Relaxed surfaces of TaV3C (Pnma)

Miller indices refer to the conventional cell with roughly a = 7.8 Å, b = 3.1 Å, c = 10.3 Å. A slab's termination, or an adsorbate's site, needn't be the most stable one. Unless it was free, the lattice is the bulk crystal's, which may come from another functional.

A (100) slab (8 C, 8 Ta and 24 V atoms), relaxed in r2SCAN:
40
Lattice="3.0648 0 0 0 10.2589 0 0 0 29.6262" pbc="T T F"
V 0.766 9.723 7.523
V 2.299 7.731 7.879
V 2.299 2.649 8.219
C 0.766 1.278 8.457
Ta 0.766 5.363 8.527
Ta 2.299 0.138 9.664
V 0.766 8.026 9.705
C 2.299 6.46 9.855
V 0.766 2.424 10.209
V 2.299 4.317 10.576
V 0.766 5.964 11.317
V 2.299 7.875 11.708
C 0.766 3.812 12.065
V 2.299 2.244 12.154
Ta 0.766 10.071 12.275
Ta 2.299 4.941 13.503
V 0.766 7.372 13.619
C 2.299 8.931 13.698
V 0.766 2.74 14.058
V 2.299 0.825 14.463
V 0.766 9.434 15.163
V 2.299 7.519 15.568
C 0.766 1.328 15.928
V 2.299 2.887 16.007
Ta 0.766 5.317 16.123
Ta 2.299 0.188 17.351
V 0.766 8.015 17.472
C 2.299 6.447 17.561
V 0.766 2.384 17.918
V 2.299 4.295 18.309
V 0.766 5.942 19.05
V 2.299 7.835 19.417
C 0.766 3.799 19.771
V 2.299 2.233 19.921
Ta 0.766 10.121 19.962
Ta 2.299 4.896 21.099
C 2.299 8.981 21.17
V 0.766 7.61 21.408
V 0.766 2.528 21.748
V 2.299 0.536 22.103

A (100) slab (8 C, 8 Ta and 24 V atoms), relaxed in r2SCAN:
40
Lattice="3.0648 0 0 0 10.2589 0 0 0 29.0872" pbc="T T F"
V 0.766 7.379 7.601
Ta 2.299 5.032 7.651
C 2.299 8.766 7.916
V 0.766 2.948 8.01
V 2.299 0.888 8.26
V 0.766 9.495 9.056
V 2.299 7.465 9.58
C 0.766 1.319 9.799
V 2.299 2.88 9.909
Ta 0.766 5.283 10.128
Ta 2.299 0.191 11.244
V 0.766 8.008 11.422
C 2.299 6.44 11.554
V 0.766 2.379 11.831
V 2.299 4.28 12.285
V 0.766 5.933 13.003
V 2.299 7.856 13.376
C 0.766 3.778 13.738
V 2.299 2.22 13.802
Ta 0.766 10.047 13.897
Ta 2.299 4.917 15.191
V 0.766 7.349 15.285
C 2.299 8.908 15.349
V 0.766 2.726 15.711
V 2.299 0.804 16.084
V 0.766 9.41 16.802
V 2.299 7.509 17.256
C 0.766 1.311 17.533
V 2.299 2.879 17.665
Ta 0.766 5.32 17.844
Ta 2.299 0.153 18.959
V 0.766 8.009 19.178
C 2.299 6.449 19.288
V 0.766 2.336 19.507
V 2.299 4.365 20.031
V 0.766 6.018 20.827
V 2.299 8.077 21.078
C 0.766 3.637 21.171
Ta 0.766 10.162 21.436
V 2.299 2.25 21.486

A (001) slab (4 C, 4 Ta and 12 V atoms), relaxed in r2SCAN with the first 9 atoms held:
20
Lattice="3.0648 0 0 0 7.7123 0 0 0 24.2466" pbc="T T F"
Ta 0.766 5.166 10.146
Ta 2.299 2.547 10.53
V 2.299 7.363 11.164
C 0.766 1.116 11.667
V 2.299 5.061 12.579
V 0.766 3.109 12.728
V 0.766 6.965 13.078
V 2.299 1.204 13.226
C 0.766 4.972 14.139
V 0.766 6.448 7.5
V 2.299 0.851 7.702
V 2.299 4.611 7.972
V 0.766 2.737 8.148
C 2.299 6.571 9.029
V 0.766 0.344 9.498
V 2.299 3.547 14.651
Ta 2.299 6.328 15.214
Ta 0.766 1.318 15.663
V 0.766 4.047 16.442
C 2.299 2.629 16.489

A (102) slab (12 C, 12 Ta and 36 V atoms), relaxed in r2SCAN:
60
Lattice="3.0648 0 0 0 18.5246 0 0 0 26.9178" pbc="T T F"
V 2.299 2.193 7.546
V 2.299 18.071 7.535
V 2.299 7.869 7.751
Ta 0.766 13.137 8.115
V 0.766 9.716 8.159
V 2.299 15.55 8.216
Ta 2.299 4.739 8.702
C 0.766 17.056 8.776
V 0.766 0.739 8.913
C 0.766 2.999 8.855
V 2.299 11.41 9.405
C 2.299 9.015 9.563
C 2.299 13.693 9.699
Ta 0.766 7.194 9.765
V 0.766 15.221 9.993
V 2.299 2.219 10.149
Ta 2.299 17.57 10.459
V 0.766 4.104 10.784
V 0.766 9.991 10.757
V 0.766 12.737 10.938
V 2.299 5.824 11.737
V 2.299 8.522 11.797
V 2.299 14.445 11.871
Ta 0.766 0.986 12.222
V 0.766 16.279 12.545
V 2.299 3.38 12.577
Ta 2.299 11.275 12.868
C 0.766 4.875 12.975
C 0.766 9.464 13.029
V 0.766 7.132 13.186
V 2.299 17.814 13.731
C 2.299 1.546 13.943
C 2.299 15.482 13.889
Ta 0.766 13.671 14.05
V 0.766 3.042 14.34
V 2.299 8.667 14.373
Ta 2.299 5.435 14.696
V 0.766 10.501 15.047
V 0.766 16.424 15.12
V 0.766 0.597 15.18
V 2.299 12.209 15.98
V 2.299 2.318 16.134
V 2.299 14.955 16.161
Ta 0.766 7.377 16.458
V 0.766 4.203 16.768
V 2.299 9.725 16.925
C 0.766 11.253 17.219
Ta 2.299 17.752 17.152
C 0.766 15.931 17.355
V 0.766 13.536 17.512
V 2.299 5.682 18.005
C 2.299 3.423 18.063
C 2.299 7.891 18.141
Ta 0.766 1.683 18.216
V 0.766 9.396 18.702
Ta 2.299 11.809 18.803
V 2.299 15.23 18.758
V 0.766 17.077 19.166
V 0.766 4.229 19.372
V 0.766 6.875 19.383

A (101) slab (8 C, 8 Ta and 24 V atoms), relaxed in r2SCAN:
40
Lattice="3.0648 0 0 0 12.8345 0 0 0 26.4611" pbc="T T F"
V 0.766 5.404 7.467
V 0.766 12.345 7.938
Ta 0.766 2.846 8.146
Ta 0.766 8.756 8.392
C 2.299 4.503 8.607
V 2.299 6.719 9.048
V 2.299 10.953 9.224
V 2.299 0.713 9.312
V 0.766 5.018 10.008
C 2.299 8.754 10.085
C 0.766 12.233 10.182
V 2.299 3.241 10.421
V 0.766 7.46 10.929
V 0.766 10.094 10.859
V 0.766 1.444 11.201
C 0.766 3.7 11.879
Ta 2.299 12.204 12.021
Ta 2.299 5.465 12.352
V 2.299 8.81 12.367
V 2.299 2.493 12.881
V 0.766 10.341 13.58
V 0.766 4.025 14.094
Ta 0.766 7.37 14.109
Ta 0.766 0.631 14.44
C 2.299 9.134 14.582
V 2.299 11.39 15.26
V 2.299 5.374 15.532
V 2.299 2.741 15.602
V 0.766 9.593 16.04
C 2.299 0.601 16.279
C 0.766 4.08 16.376
V 2.299 7.817 16.454
V 0.766 12.122 17.149
V 0.766 1.882 17.237
V 0.766 6.115 17.414
C 0.766 8.331 17.854
Ta 2.299 4.078 18.069
Ta 2.299 9.988 18.315
V 2.299 0.489 18.523
V 2.299 7.43 18.994

A (105) slab (24 C, 24 Ta and 72 V atoms), relaxed in r2SCAN:
120
Lattice="3.0648 0 0 0 39.9027 0 0 0 25.9736" pbc="T T F"
C 2.299 0.388 7.732
V 0.766 4.436 7.712
Ta 2.299 16.335 7.734
V 0.766 24.75 7.74
V 2.299 33.397 7.724
V 0.766 13.845 7.774
V 2.299 6.238 7.936
V 0.766 8.146 7.853
Ta 2.299 36.101 8.01
V 0.766 1.752 8.074
V 2.299 21.31 8.095
C 2.299 12.54 8.222
V 2.299 26.537 8.179
V 0.766 28.499 8.203
Ta 0.766 38.818 8.222
V 2.299 10.137 8.4
C 0.766 22.729 8.363
V 2.299 30.646 8.492
Ta 0.766 18.79 8.693
C 0.766 34.502 8.716
C 2.299 7.982 9.37
V 0.766 11.917 9.433
V 0.766 32.322 9.403
Ta 2.299 23.804 9.624
V 2.299 0.824 9.752
Ta 2.299 3.711 9.835
V 2.299 13.903 9.85
V 0.766 15.817 9.873
V 0.766 21.384 9.917
C 0.766 30.155 9.985
C 2.299 19.866 10.07
V 2.299 28.597 10.056
Ta 0.766 6.32 10.169
V 0.766 9.307 10.158
V 2.299 34.134 10.164
V 0.766 36.158 10.169
Ta 0.766 26.219 10.52
V 2.299 38.092 10.535
C 0.766 2.054 10.608
V 2.299 17.682 10.587
C 2.299 15.504 11.425
Ta 2.299 31.231 11.429
V 0.766 39.796 11.481
V 2.299 8.22 11.621
V 0.766 19.406 11.566
Ta 2.299 11.176 11.756
V 2.299 21.312 11.932
V 0.766 28.859 11.858
V 0.766 23.255 11.962
C 2.299 27.324 11.995
C 0.766 37.594 12.002
V 2.299 1.74 12.131
V 0.766 3.695 12.137
Ta 0.766 13.806 12.114
V 2.299 36.047 12.101
V 0.766 16.786 12.291
V 2.299 5.616 12.485
C 0.766 9.499 12.477
Ta 0.766 33.663 12.519
V 2.299 25.12 12.574
V 0.766 7.33 13.399
C 2.299 22.951 13.497
V 0.766 26.834 13.488
Ta 2.299 38.69 13.455
V 2.299 15.664 13.682
V 2.299 28.754 13.836
V 0.766 30.71 13.842
Ta 2.299 18.644 13.859
V 0.766 36.305 13.873
C 0.766 5.126 13.978
V 2.299 9.194 14.012
V 0.766 11.138 14.042
C 2.299 34.759 13.971
V 2.299 3.59 14.116
Ta 0.766 21.274 14.217
V 2.299 13.044 14.407
V 0.766 24.23 14.353
Ta 0.766 1.219 14.544
C 0.766 16.946 14.549
V 2.299 32.557 14.492
V 0.766 14.768 15.387
C 2.299 30.395 15.365
V 0.766 34.26 15.438
Ta 2.299 6.231 15.453
V 2.299 23.143 15.815
Ta 2.299 26.129 15.804
V 2.299 36.195 15.805
V 0.766 38.219 15.81
V 0.766 3.852 15.917
C 0.766 12.584 15.903
C 2.299 2.295 15.989
V 2.299 11.066 16.057
V 2.299 16.632 16.101
V 0.766 18.547 16.124
Ta 0.766 28.739 16.138
V 0.766 31.626 16.222
Ta 0.766 8.646 16.35
V 2.299 20.532 16.54
V 2.299 0.127 16.571
C 0.766 24.467 16.604
Ta 2.299 13.66 17.281
C 2.299 37.851 17.257
V 0.766 1.804 17.481
C 2.299 9.721 17.61
V 0.766 22.312 17.574
V 2.299 3.951 17.77
V 0.766 5.913 17.795
C 0.766 19.91 17.751
Ta 2.299 33.535 17.752
V 0.766 11.14 17.879
V 2.299 30.697 17.899
V 0.766 26.211 18.038
Ta 0.766 36.251 17.963
V 2.299 24.304 18.121
V 2.299 7.699 18.234
Ta 0.766 16.114 18.239
V 2.299 18.604 18.2
C 0.766 32.062 18.241
V 0.766 38.955 18.249
V 2.299 28.014 18.262

A (203) slab (20 C, 20 Ta and 60 V atoms), relaxed in r2SCAN:
100
Lattice="3.0648 0 0 0 30.924 0 0 0 27.718" pbc="T T F"
V 2.299 2.363 7.701
C 2.299 20.83 7.961
V 0.766 26.052 7.984
V 0.766 22.136 8.129
V 0.766 4.173 8.298
V 0.766 17.023 8.309
C 0.766 28.617 8.267
Ta 2.299 30.159 8.272
Ta 0.766 7.588 8.627
V 2.299 12.405 8.616
V 0.766 19.575 8.568
V 2.299 15.285 8.898
V 2.299 10.023 8.971
V 2.299 27.509 9.139
Ta 2.299 24.366 9.255
Ta 0.766 1.505 9.637
C 2.299 3.327 9.621
V 2.299 5.706 9.705
C 0.766 11.397 9.766
V 2.299 21.076 10.012
V 0.766 13.615 10.07
C 2.299 7.928 10.272
C 0.766 16.035 10.277
V 0.766 29.272 10.308
Ta 2.299 17.819 10.432
V 0.766 9.426 10.723
V 0.766 4.154 10.918
V 0.766 22.799 10.895
Ta 0.766 26.052 11.145
V 0.766 6.839 11.383
V 2.299 30.844 11.432
Ta 2.299 11.727 11.457
V 2.299 15.009 11.467
V 2.299 2.571 11.787
V 2.299 28.308 11.915
Ta 0.766 20.009 11.994
C 2.299 21.836 12.129
V 0.766 16.743 12.426
V 2.299 24.141 12.407
V 2.299 8.43 12.493
C 0.766 29.737 12.545
V 0.766 1.018 13.028
C 2.299 26.317 12.975
C 0.766 3.357 13.111
Ta 2.299 5.173 13.152
V 0.766 10.169 13.362
Ta 0.766 13.469 13.398
V 0.766 22.562 13.492
V 0.766 27.735 13.613
V 2.299 18.284 13.652
V 2.299 15.766 14.105
V 0.766 25.217 14.066
V 2.299 20.939 14.226
Ta 2.299 30.032 14.32
V 2.299 2.408 14.356
Ta 0.766 7.404 14.566
C 2.299 9.22 14.607
V 2.299 11.559 14.69
C 0.766 17.183 14.743
V 0.766 4.146 15.225
C 2.299 13.764 15.173
V 0.766 19.36 15.311
V 2.299 26.758 15.292
C 0.766 21.665 15.588
Ta 2.299 23.492 15.724
V 0.766 15.193 15.803
V 0.766 10.006 15.931
Ta 0.766 0.85 16.261
V 2.299 5.738 16.335
V 0.766 12.656 16.286
V 0.766 28.492 16.251
Ta 2.299 17.449 16.573
V 2.299 8.423 16.8
V 2.299 20.702 16.823
V 2.299 3.15 16.995
Ta 0.766 25.682 17.286
C 0.766 4.649 17.446
V 2.299 14.229 17.41
C 2.299 27.466 17.441
V 2.299 29.886 17.647
V 0.766 22.425 17.706
C 2.299 1.18 17.952
V 0.766 6.871 18.013
C 0.766 9.25 18.097
Ta 2.299 11.072 18.081
Ta 0.766 19.135 18.463
V 0.766 15.992 18.579
V 0.766 2.554 18.747
V 0.766 28.216 18.82
V 0.766 0.172 19.102
Ta 2.299 4.989 19.091
V 2.299 23.926 19.15
V 2.299 8.404 19.42
Ta 0.766 13.342 19.446
V 2.299 26.478 19.409
C 2.299 14.884 19.451
V 2.299 21.364 19.589
V 2.299 17.449 19.734
C 0.766 22.67 19.757
V 0.766 10.214 20.017

A (103) slab (16 C, 16 Ta and 48 V atoms), relaxed in r2SCAN:
80
Lattice="3.0648 0 0 0 25.3092 0 0 0 27.3997" pbc="T T F"
V 2.299 19.965 7.62
V 0.766 21.871 7.827
V 2.299 1.529 8.089
V 0.766 14.713 8.129
V 2.299 11.131 8.415
C 2.299 13.371 8.401
Ta 2.299 17.143 8.481
V 2.299 24.014 8.454
Ta 2.299 4.168 8.76
C 2.299 8.378 9.048
C 0.766 2.489 9.23
Ta 0.766 6.858 9.322
V 0.766 0.241 9.602
V 0.766 12.539 9.557
V 0.766 9.688 9.702
V 2.299 21.787 9.697
Ta 0.766 19.395 9.821
C 0.766 23.346 9.879
V 2.299 14.457 10.221
V 2.299 1.914 10.614
V 0.766 16.318 10.564
V 0.766 3.914 10.904
V 2.299 8.466 11.156
C 2.299 20.267 11.439
V 2.299 5.774 11.523
V 0.766 21.796 11.525
Ta 2.299 24.187 11.458
Ta 2.299 11.345 11.645
V 2.299 18.017 11.6
C 2.299 15.724 12.036
C 0.766 9.61 12.136
Ta 0.766 13.931 12.429
V 0.766 7.321 12.719
V 2.299 3.525 12.804
V 0.766 19.561 12.838
Ta 0.766 1.108 12.895
C 0.766 5.07 12.915
V 0.766 16.846 13.112
V 2.299 21.388 13.47
V 2.299 9.057 13.618
V 0.766 23.302 13.782
V 0.766 10.971 13.93
V 2.299 15.513 14.288
C 2.299 1.98 14.485
Ta 2.299 5.942 14.505
V 0.766 3.525 14.596
V 2.299 12.798 14.561
V 2.299 25.039 14.681
Ta 2.299 18.429 14.971
C 2.299 22.749 15.264
C 0.766 16.635 15.364
V 0.766 14.343 15.799
Ta 0.766 21.015 15.755
V 0.766 1.276 15.877
Ta 0.766 8.173 15.941
V 2.299 10.564 15.875
C 0.766 12.093 15.961
V 0.766 23.893 16.244
V 2.299 3.137 16.495
V 0.766 5.137 16.785
V 2.299 16.041 16.835
V 0.766 17.903 17.178
C 2.299 9.014 17.521
Ta 2.299 12.965 17.579
V 0.766 10.572 17.702
V 2.299 22.672 17.698
V 2.299 6.809 17.798
V 2.299 19.82 17.843
Ta 2.299 0.193 18.078
C 2.299 4.562 18.17
C 0.766 23.981 18.352
Ta 0.766 2.882 18.64
V 0.766 8.345 18.945
Ta 0.766 15.216 18.919
C 0.766 18.988 18.999
V 0.766 21.228 18.985
V 0.766 5.521 19.311
V 2.299 17.646 19.27
V 2.299 10.489 19.573
V 0.766 12.394 19.78

A (201) slab (12 C, 12 Ta and 36 V atoms), relaxed in r2SCAN with the first 20 atoms held:
60
Lattice="3.0648 0 0 0 21.9194 0 0 0 25.0822" pbc="T T F"
C 2.299 9.323 11.129
V 2.299 11.61 11.089
Ta 0.766 16.401 11.06
C 0.766 3.95 11.414
V 0.766 19.398 11.367
V 0.766 7.832 11.595
V 2.299 14.087 11.817
V 2.299 2.522 12.045
C 2.299 17.969 11.999
V 0.766 10.31 12.323
C 0.766 12.596 12.283
Ta 2.299 5.518 12.353
Ta 0.766 0.281 12.999
V 2.299 19.946 13.247
V 2.299 8.658 13.37
V 2.299 16.222 13.475
V 0.766 18.013 13.547
V 0.766 3.658 13.652
V 0.766 14.29 13.775
Ta 2.299 12.035 14.023
V 2.299 21.299 7.43
Ta 0.766 4.157 7.604
V 0.766 6.821 7.702
C 2.299 18.981 7.778
V 0.766 17.625 7.88
C 0.766 13.715 8.08
V 2.299 1.725 8.176
V 2.299 12.383 8.271
C 2.299 5.634 8.524
C 0.766 0.267 8.724
Ta 2.299 15.146 8.721
V 0.766 20.023 8.683
V 2.299 7.66 9.55
Ta 0.766 9.921 9.466
V 2.299 18.246 9.774
V 2.299 3.914 9.877
V 0.766 5.743 10.007
V 0.766 1.985 10.122
V 0.766 13.259 10.104
Ta 2.299 21.649 10.417
V 2.299 1.979 14.711
Ta 0.766 6.845 14.715
C 2.299 21.657 14.768
V 0.766 9.807 14.993
C 0.766 16.222 15.01
V 0.766 20.165 15.228
V 2.299 4.554 15.38
C 2.299 8.376 15.617
V 2.299 14.822 15.733
C 0.766 3.05 15.807
Ta 2.299 17.76 15.885
V 0.766 0.697 16.053
Ta 0.766 12.562 16.451
V 2.299 10.416 16.835
V 2.299 20.855 16.876
V 2.299 6.725 17.145
V 0.766 15.92 17.149
V 0.766 4.786 17.243
V 0.766 8.497 17.167
Ta 2.299 2.584 17.406

A (212) slab (20 C, 20 Ta and 60 V atoms), relaxed in r2SCAN:
100
Lattice="9.8515 0 0 3.8139 11.3258 0 0 0 24.9858" pbc="T T F"
V 9.205 8.704 7.502
C 7.284 7.955 7.68
C 3.225 2.413 7.818
V 6.137 6.229 7.881
Ta 5.155 3.493 8.025
V 8.668 6.283 7.985
V 0.975 2.539 8.133
V 2.512 4.383 8.117
V 3.716 6.63 8.114
V 9.544 0.42 8.198
V 2.229 0.498 8.205
Ta 11.997 9.443 8.17
V 4.662 0.86 8.33
V 11.132 6.839 8.252
Ta 5.227 8.904 8.333
V 7.069 0.964 8.387
Ta 8.181 3.66 8.539
C 10.312 4.832 8.617
C 9.929 10.372 8.753
V 7.767 9.801 8.855
C 5.326 7.038 9.695
V 7.438 7.595 9.705
C 1.21 1.322 9.867
V 4.299 5.155 10.011
Ta 3.257 2.501 10.121
V 6.783 5.262 10.115
Ta 10.069 8.475 10.21
V 8.935 1.625 10.263
V 10.453 3.439 10.29
V 11.73 5.586 10.258
V 9.252 5.712 10.334
V 4.121 10.673 10.264
V 11.476 10.833 10.346
Ta 3.242 7.948 10.439
V 6.565 11.161 10.509
Ta 6.263 2.602 10.574
V 9.042 11.258 10.564
C 8.35 3.782 10.809
V 5.916 8.788 11.018
C 8.018 9.378 10.986
C 3.423 6.022 11.847
V 5.516 6.593 11.803
C 9.126 0.28 11.99
Ta 1.342 1.444 12.214
V 2.4 4.129 12.229
V 4.88 4.249 12.306
V 9.811 4.555 12.436
Ta 8.19 7.463 12.387
V 7.036 0.621 12.501
V 8.536 2.429 12.485
V 7.33 4.704 12.5
V 12.056 9.671 12.486
V 9.576 9.82 12.55
Ta 11.197 6.913 12.599
V 4.655 10.127 12.68
Ta 4.378 1.606 12.772
V 7.135 10.247 12.756
C 6.446 2.77 12.996
C 6.112 8.354 13.139
V 4.019 7.783 13.183
C 11.368 4.997 14
V 3.618 5.587 13.968
C 11.037 10.594 14.177
Ta 9.309 0.448 14.412
V 10.345 3.118 14.422
V 2.97 3.215 14.476
Ta 6.292 6.428 14.547
V 7.911 3.542 14.64
V 6.638 1.425 14.722
V 5.414 3.703 14.722
V 10.134 8.663 14.652
V 7.656 8.789 14.727
V 8.933 10.937 14.695
Ta 9.317 5.901 14.776
Ta 2.463 0.549 14.864
V 12.603 9.113 14.871
V 5.236 9.221 14.975
C 4.511 1.728 15.118
V 11.948 6.78 15.281
C 4.209 7.338 15.291
V 1.768 4.574 16.13
C 9.457 4.004 16.233
C 9.074 9.544 16.369
Ta 11.206 10.715 16.447
V 8.503 2.086 16.599
V 1.058 2.19 16.656
Ta 4.308 5.471 16.653
V 8.254 7.537 16.734
V 3.492 2.552 16.781
V 6.028 2.63 16.787
Ta 7.389 4.933 16.816
V 4.746 0.511 16.853
V 5.819 7.745 16.872
V 7.023 9.992 16.869
V 10.718 8.092 17.001
Ta 4.38 10.883 16.961
V 3.398 8.146 17.105
C 2.495 0.637 17.168
C 2.251 6.42 17.306
V 10.182 5.671 17.483
